Relaxed structures: Ba4GaTaO8

In Ba4GaTaO8, one O atom in 24 (next to 1 Ga and 1 Ta) was replaced by S, Cl or As. All runs used one cell of 42 atoms, in which the atoms and the lattice relaxed.

Ba4GaTaO8 (Cmmm), relaxed in r2SCAN+D3(BJ):
{"group": "Cmmm", "cell": {"a": 5.736, "b": 13.222, "c": 5.726}, "sites": [["Ba", "4i", 0, 0.3523, 0], ["Ba", "4j", 0, 0.1444, 0.5], ["Ga", "2a", 0, 0, 0], ["O", "4i", 0, 0.1489, 0], ["O", "4j", 0, 0.3477, 0.5], ["O", "8o", 0.2447, 0.5, 0.2552], ["Ta", "2c", 0, 0.5, 0.5]]}

S substituting for O (next to 1 Ga and 1 Ta) in Ba4GaTaO8 (Cmmm), 1 in 24, relaxed in r2SCAN:
42
Lattice="5.8064 0 -5.7878 -3.029 -6.595 -5.9139 -3.029 6.595 -5.9139" pbc="T T T"
Ba -0.277 -1.906 -14.536
Ba -0.277 1.906 -14.536
O -1.821 0 -13.369
O 1.423 0 -13.129
O 2.56 -4.617 -11.893
O 2.56 4.617 -11.893
Ba -2.953 -1.963 -11.843
O -0.18 -1.902 -11.752
O -0.18 1.902 -11.752
Ba -2.953 1.963 -11.843
Ga -0.009 0 -11.592
S -4.596 0 -10.411
O 1.393 0 -10.2
O -1.542 0 -10.138
O -0.142 -4.573 -8.83
O 2.79 -2.02 -8.79
Ba -0.078 -1.915 -8.755
Ta 2.818 0 -8.783
Ba -0.078 1.915 -8.755
O 2.79 2.02 -8.79
O -0.142 4.573 -8.83
O -2.932 -1.997 -8.725
Ta -2.886 0 -8.656
O -2.932 1.997 -8.725
O 1.409 0 -7.369
O 4.192 0 -7.381
O -1.531 0 -7.3
Ga 5.595 0 -5.982
Ba -2.976 -2.007 -5.871
O -0.074 -1.968 -5.876
Ba -2.976 2.007 -5.871
O -0.074 1.968 -5.876
Ba 2.858 -1.929 -5.825
Ga -0.036 0 -5.82
Ba 2.858 1.929 -5.825
O -1.574 0 -4.382
O 1.415 0 -4.395
O 4.184 0 -4.398
Ba -0.051 -1.924 -2.952
Ba -0.051 1.924 -2.952
Ta 2.84 0 -2.938
O 1.369 0 -1.631

S substituting for O (next to 1 Ga and 1 Ta) in Ba4GaTaO8 (Cmmm), 1 in 24, relaxed in PBEsol:
42
Lattice="5.7783 0 -5.7559 -2.998 -6.5372 -5.8649 -2.998 6.5372 -5.8649" pbc="T T T"
Ba -0.247 -1.892 -14.434
Ba -0.247 1.892 -14.434
O -1.745 0 -13.227
O 1.423 0 -13.05
O 2.56 -4.549 -11.811
O 2.56 4.549 -11.811
Ba -2.913 -1.956 -11.745
O -0.163 -1.925 -11.672
O -0.163 1.925 -11.672
Ba -2.913 1.956 -11.745
Ga -0.042 0 -11.542
S -4.546 0 -10.334
O -1.519 0 -10.082
O 1.388 0 -10.14
O -0.102 -4.52 -8.743
O -2.89 -1.998 -8.661
O 2.784 -2.018 -8.738
Ba -0.064 -1.894 -8.696
Ta 2.805 0 -8.734
Ba -0.064 1.894 -8.696
O -2.89 1.998 -8.661
O 2.784 2.018 -8.738
O -0.102 4.52 -8.743
Ta -2.86 0 -8.597
O 1.409 0 -7.314
O 4.178 0 -7.332
O -1.501 0 -7.242
Ga 5.567 0 -5.942
Ba -2.961 -1.985 -5.828
O -0.058 -1.973 -5.825
Ba 2.851 -1.909 -5.787
Ga -0.03 0 -5.779
Ba 2.851 1.909 -5.787
Ba -2.961 1.985 -5.828
O -0.058 1.973 -5.825
O -1.551 0 -4.352
O 1.429 0 -4.35
O 4.184 0 -4.359
Ba -0.045 -1.901 -2.925
Ta 2.841 0 -2.905
Ba -0.045 1.901 -2.925
O 1.373 0 -1.605

S substituting for O (next to 1 Ga and 1 Ta) in Ba4GaTaO8 (Cmmm), 1 in 24, relaxed in r2SCAN+D3(BJ):
42
Lattice="5.7763 0 -5.7598 -3.0104 -6.5858 -5.8823 -3.0104 6.5858 -5.8823" pbc="T T T"
Ba -0.266 -1.911 -14.466
Ba -0.266 1.911 -14.466
O -1.787 0 -13.281
O 1.41 0 -13.063
O 2.559 -4.603 -11.827
Ba -2.944 -1.97 -11.78
Ba -2.944 1.97 -11.78
O 2.559 4.603 -11.827
O -0.174 -1.912 -11.688
O -0.174 1.912 -11.688
Ga -0.029 0 -11.549
S -4.569 0 -10.356
O 1.383 0 -10.152
O -1.531 0 -10.096
O -0.132 -4.566 -8.777
O -0.132 4.566 -8.777
O -2.917 -1.997 -8.682
O 2.78 -2.018 -8.744
Ba -0.076 -1.917 -8.717
Ta 2.802 0 -8.742
Ba -0.076 1.917 -8.717
O -2.917 1.997 -8.682
O 2.78 2.018 -8.744
Ta -2.872 0 -8.614
O -1.516 0 -7.26
O 1.399 0 -7.326
O 4.177 0 -7.34
Ga 5.571 0 -5.955
Ba -2.966 -2.006 -5.841
O -0.071 -1.97 -5.843
Ba 2.842 -1.932 -5.796
Ga -0.036 0 -5.795
Ba 2.842 1.932 -5.796
Ba -2.966 2.006 -5.841
O -0.071 1.97 -5.843
O -1.56 0 -4.363
O 1.412 0 -4.368
O 4.173 0 -4.374
Ba -0.049 -1.925 -2.94
Ta 2.833 0 -2.918
Ba -0.049 1.925 -2.94
O 1.364 0 -1.612

S substituting for O (next to 1 Ga and 1 Ta) in Ba4GaTaO8 (Cmmm), 1 in 24, relaxed in HSE06:
42
Lattice="5.8133 0 -5.7913 -3.0405 -6.5578 -5.9254 -3.0405 6.5578 -5.9254" pbc="T T T"
Ba -0.297 -1.884 -14.55
Ba -0.297 1.884 -14.55
O -1.856 0 -13.405
O 1.426 0 -13.147
O 2.537 -4.595 -11.922
Ba -2.946 -1.943 -11.857
Ba -2.946 1.943 -11.857
O 2.537 4.595 -11.922
O -0.201 -1.886 -11.782
O -0.201 1.886 -11.782
Ga 0.001 0 -11.595
S -4.612 0 -10.431
O 1.391 0 -10.212
O -1.551 0 -10.141
O -0.154 -4.543 -8.846
O 2.782 -2.013 -8.809
Ba -0.084 -1.899 -8.754
Ta 2.817 0 -8.793
Ba -0.084 1.899 -8.754
O 2.782 2.013 -8.809
O -0.154 4.543 -8.846
O -2.936 -1.987 -8.735
Ta -2.895 0 -8.666
O -2.936 1.987 -8.735
O 1.41 0 -7.384
O 4.184 0 -7.397
O -1.544 0 -7.313
Ga 5.598 0 -5.993
Ba -2.975 -1.998 -5.881
O -0.081 -1.96 -5.886
Ba -2.975 1.998 -5.881
O -0.081 1.96 -5.886
Ba 2.866 -1.912 -5.828
Ga -0.038 0 -5.823
Ba 2.866 1.912 -5.828
O -1.585 0 -4.385
O 1.413 0 -4.402
O 4.178 0 -4.4
Ba -0.054 -1.911 -2.952
Ba -0.054 1.911 -2.952
Ta 2.834 0 -2.943
O 1.362 0 -1.644

Cl substituting for O (next to 1 Ga and 1 Ta) in Ba4GaTaO8 (Cmmm), 1 in 24, relaxed in r2SCAN:
42
Lattice="5.7775 0 -5.7671 -3.0118 -6.6102 -5.8905 -3.0118 6.6102 -5.8905" pbc="T T T"
Ba -0.271 -1.946 -14.491
Ba -0.271 1.946 -14.491
O -1.766 0 -13.265
O 1.375 0 -13.134
O 2.619 -4.674 -11.784
Ba -2.948 -2.02 -11.798
Ba -2.948 2.02 -11.798
O 2.619 4.674 -11.784
O -0.167 -1.923 -11.703
O -0.167 1.923 -11.703
Ga -0.063 0 -11.606
Cl -4.559 0 -10.369
O 1.372 0 -10.19
O -1.587 0 -10.134
O -0.122 -4.587 -8.776
O 2.77 -2.023 -8.762
Ba -0.07 -1.943 -8.752
Ta 2.781 0 -8.775
Ba -0.07 1.943 -8.752
O 2.77 2.023 -8.762
O -0.122 4.587 -8.776
O -2.97 -1.986 -8.736
O -2.97 1.986 -8.736
Ta -2.829 0 -8.578
O 4.166 0 -7.36
O 1.39 0 -7.338
O -1.512 0 -7.248
Ga 5.52 0 -6.017
Ba -2.981 -2.039 -5.838
O -0.059 -1.968 -5.837
Ba 2.827 -1.943 -5.802
Ga -0.02 0 -5.788
Ba 2.827 1.943 -5.802
Ba -2.981 2.039 -5.838
O -0.059 1.968 -5.837
O -1.558 0 -4.379
O 1.433 0 -4.356
O 4.219 0 -4.351
Ba -0.043 -1.938 -2.959
Ba -0.043 1.938 -2.959
Ta 2.854 0 -2.898
O 1.387 0 -1.568

Cl substituting for O (next to 1 Ga and 1 Ta) in Ba4GaTaO8 (Cmmm), 1 in 24, relaxed in PBEsol:
42
Lattice="5.7431 0 -5.7312 -2.9836 -6.5541 -5.8435 -2.9836 6.5541 -5.8435" pbc="T T T"
Ba -0.248 -1.932 -14.391
Ba -0.248 1.932 -14.391
O -1.702 0 -13.128
O 1.364 0 -13.05
O 2.615 -4.608 -11.697
Ba -2.919 -2.01 -11.702
Ba -2.919 2.01 -11.702
O 2.615 4.608 -11.697
O -0.157 -1.948 -11.621
Ga -0.098 0 -11.559
O -0.157 1.948 -11.621
Ba 2.775 -2.018 -11.528
Ba 2.775 2.018 -11.528
Cl -4.513 0 -10.291
O -1.572 0 -10.076
O 1.361 0 -10.13
O -0.093 -4.535 -8.691
O -2.941 -1.988 -8.673
O 2.755 -2.021 -8.706
Ba -0.062 -1.922 -8.697
Ta 2.763 0 -8.724
Ba -0.062 1.922 -8.697
O -2.941 1.988 -8.673
O 2.755 2.021 -8.706
O -0.093 4.535 -8.691
Ta -2.807 0 -8.52
O 1.383 0 -7.282
O 4.145 0 -7.311
O -1.487 0 -7.19
Ga 5.493 0 -5.971
O -0.045 -1.973 -5.786
Ba 2.815 -1.923 -5.764
Ba 2.815 1.923 -5.764
O -0.045 1.973 -5.786
Ga -0.015 0 -5.748
O -1.537 0 -4.35
O 1.443 0 -4.311
O 4.216 0 -4.31
Ba -0.039 -1.916 -2.934
Ta 2.85 0 -2.867
Ba -0.039 1.916 -2.934
O 1.389 0 -1.538

Cl substituting for O (next to 1 Ga and 1 Ta) in Ba4GaTaO8 (Cmmm), 1 in 24, relaxed in r2SCAN+D3(BJ):
42
Lattice="5.7515 0 -5.741 -2.9937 -6.5969 -5.8592 -2.9937 6.5969 -5.8592" pbc="T T T"
Ba -0.257 -1.949 -14.423
Ba -0.257 1.949 -14.423
O -1.73 0 -13.176
O 1.368 0 -13.074
O 2.618 -4.657 -11.722
Ba -2.937 -2.026 -11.733
Ba -2.937 2.026 -11.733
O 2.618 4.657 -11.722
Ba 2.778 -2.035 -11.551
O -0.16 -1.933 -11.643
Ga -0.088 0 -11.562
O -0.16 1.933 -11.643
Ba 2.778 2.035 -11.551
Cl -4.532 0 -10.318
O -1.575 0 -10.095
O 1.362 0 -10.145
O -0.109 -4.577 -8.723
O -2.955 -1.986 -8.698
O 2.762 -2.021 -8.719
Ba -0.066 -1.942 -8.713
Ta 2.768 0 -8.736
Ba -0.066 1.942 -8.713
O -2.955 1.986 -8.698
O 2.762 2.021 -8.719
O -0.109 4.577 -8.723
Ta -2.814 0 -8.538
O 1.383 0 -7.298
O 4.152 0 -7.323
O -1.498 0 -7.211
Ga 5.5 0 -5.985
O -0.055 -1.967 -5.806
Ba 2.817 -1.944 -5.774
Ga -0.018 0 -5.761
Ba 2.817 1.944 -5.774
O -0.055 1.967 -5.806
O -1.546 0 -4.36
O 1.434 0 -4.329
O 4.213 0 -4.326
Ba -0.043 -1.935 -2.943
Ta 2.849 0 -2.878
Ba -0.043 1.935 -2.943
O 1.386 0 -1.549

As substituting for O (next to 1 Ga and 1 Ta) in Ba4GaTaO8 (Cmmm), 1 in 24, spin-polarized, relaxed in r2SCAN:
42
Lattice="5.897 0 -5.9125 -3.0291 -6.5611 -5.9941 -3.0291 6.5611 -5.9941" pbc="T T T"
Ba -0.232 -1.896 -14.635
Ba -0.232 1.896 -14.635
O -1.844 0 -13.567
O 1.595 0 -13.292
O 2.641 -4.565 -12.19
O 2.641 4.565 -12.19
Ba -2.851 -1.96 -12.022
Ba -2.851 1.96 -12.022
O -0.11 -1.872 -11.926
O -0.11 1.872 -11.926
Ga 0.075 0 -11.667
As -4.682 0 -10.585
O 1.468 0 -10.335
O -1.44 0 -10.231
O -0.127 -4.536 -8.95
O -0.127 4.536 -8.95
O -2.968 -1.973 -8.926
O 2.852 -2.019 -8.945
Ba -0.019 -1.902 -8.855
Ta 2.9 0 -8.932
Ba -0.019 1.902 -8.855
O -2.968 1.973 -8.926
O 2.852 2.019 -8.945
Ta -2.865 0 -8.763
O 1.492 0 -7.488
O 4.271 0 -7.535
O -1.485 0 -7.41
O -0.043 -1.954 -5.983
O -0.043 1.954 -5.983
Ba -2.947 -1.983 -5.934
Ba 2.975 -1.894 -5.914
Ga 0.042 0 -5.942
Ba 2.975 1.894 -5.914
Ba -2.947 1.983 -5.934
O 1.425 0 -4.499
O 4.144 0 -4.452
O -1.6 0 -4.416
Ba -0.048 -1.931 -3.064
Ba -0.048 1.931 -3.064
Ta 2.858 0 -3.016
O 1.307 0 -1.771
Ga -0.125 0 -0.387

As substituting for O (next to 1 Ga and 1 Ta) in Ba4GaTaO8 (Cmmm), 1 in 24, spin-polarized, relaxed in PBEsol:
42
Lattice="5.8263 0 -5.8146 -3.032 -6.5193 -5.934 -3.032 6.5193 -5.934" pbc="T T T"
Ba -0.285 -1.892 -14.484
Ba -0.285 1.892 -14.484
O -1.84 0 -13.411
O 1.492 0 -13.111
O 2.542 -4.511 -12
O 2.542 4.511 -12
Ba -2.859 -1.955 -11.889
Ba -2.859 1.955 -11.889
O -0.164 -1.898 -11.786
O -0.164 1.898 -11.786
Ga 0.029 0 -11.586
As -4.66 0 -10.492
O 1.416 0 -10.22
O -1.468 0 -10.125
O -0.134 -4.499 -8.846
O -2.992 -1.976 -8.831
O 2.794 -2.017 -8.837
Ba -0.056 -1.884 -8.758
Ta 2.831 0 -8.817
Ba -0.056 1.884 -8.758
O -2.992 1.976 -8.831
O 2.794 2.017 -8.837
O -0.134 4.499 -8.846
Ta -2.885 0 -8.681
O 1.432 0 -7.394
O 4.199 0 -7.421
O -1.513 0 -7.316
Ga 5.611 0 -6.098
Ba -2.955 -1.975 -5.874
O -0.069 -1.969 -5.906
Ba -2.955 1.975 -5.874
O -0.069 1.969 -5.906
Ba 2.893 -1.89 -5.831
Ga -0.019 0 -5.847
Ba 2.893 1.89 -5.831
O -1.575 0 -4.385
O 1.408 0 -4.429
O 4.125 0 -4.435
Ba -0.055 -1.904 -2.99
Ta 2.834 0 -2.958
Ba -0.055 1.904 -2.99
O 1.312 0 -1.718

As substituting for O (next to 1 Ga and 1 Ta) in Ba4GaTaO8 (Cmmm), 1 in 24, spin-polarized, relaxed in r2SCAN+D3(BJ):
42
Lattice="5.8336 0 -5.8408 -3.0285 -6.5626 -5.9534 -3.0285 6.5626 -5.9534" pbc="T T T"
Ba -0.274 -1.912 -14.527
Ba -0.274 1.912 -14.527
O -1.85 0 -13.466
O 1.506 0 -13.154
O 2.583 -4.561 -12.05
O 2.583 4.561 -12.05
Ba -2.881 -1.966 -11.937
Ba -2.881 1.966 -11.937
O -0.152 -1.886 -11.816
O -0.152 1.886 -11.816
Ga 0.048 0 -11.608
As -4.673 0 -10.508
O 1.426 0 -10.25
O -1.467 0 -10.152
O -0.147 -4.539 -8.883
O 2.811 -2.017 -8.863
O 2.811 2.017 -8.863
O -0.147 4.539 -8.883
O -2.992 -1.974 -8.847
Ba -0.05 -1.905 -8.794
Ta 2.847 0 -8.848
Ba -0.05 1.905 -8.794
O -2.992 1.974 -8.847
Ta -2.877 0 -8.701
O 4.218 0 -7.454
O 1.445 0 -7.422
O -1.503 0 -7.34
Ba -2.95 -1.995 -5.893
O -0.062 -1.966 -5.93
Ba 2.908 -1.906 -5.858
Ga -0.009 0 -5.875
Ba 2.908 1.906 -5.858
Ba -2.95 1.995 -5.893
O -0.062 1.966 -5.93
O 1.399 0 -4.453
O -1.578 0 -4.402
O 4.115 0 -4.441
Ba -0.053 -1.931 -3.022
Ta 2.836 0 -2.984
Ba -0.053 1.931 -3.022
O 1.305 0 -1.731
Ga -0.165 0 -0.335
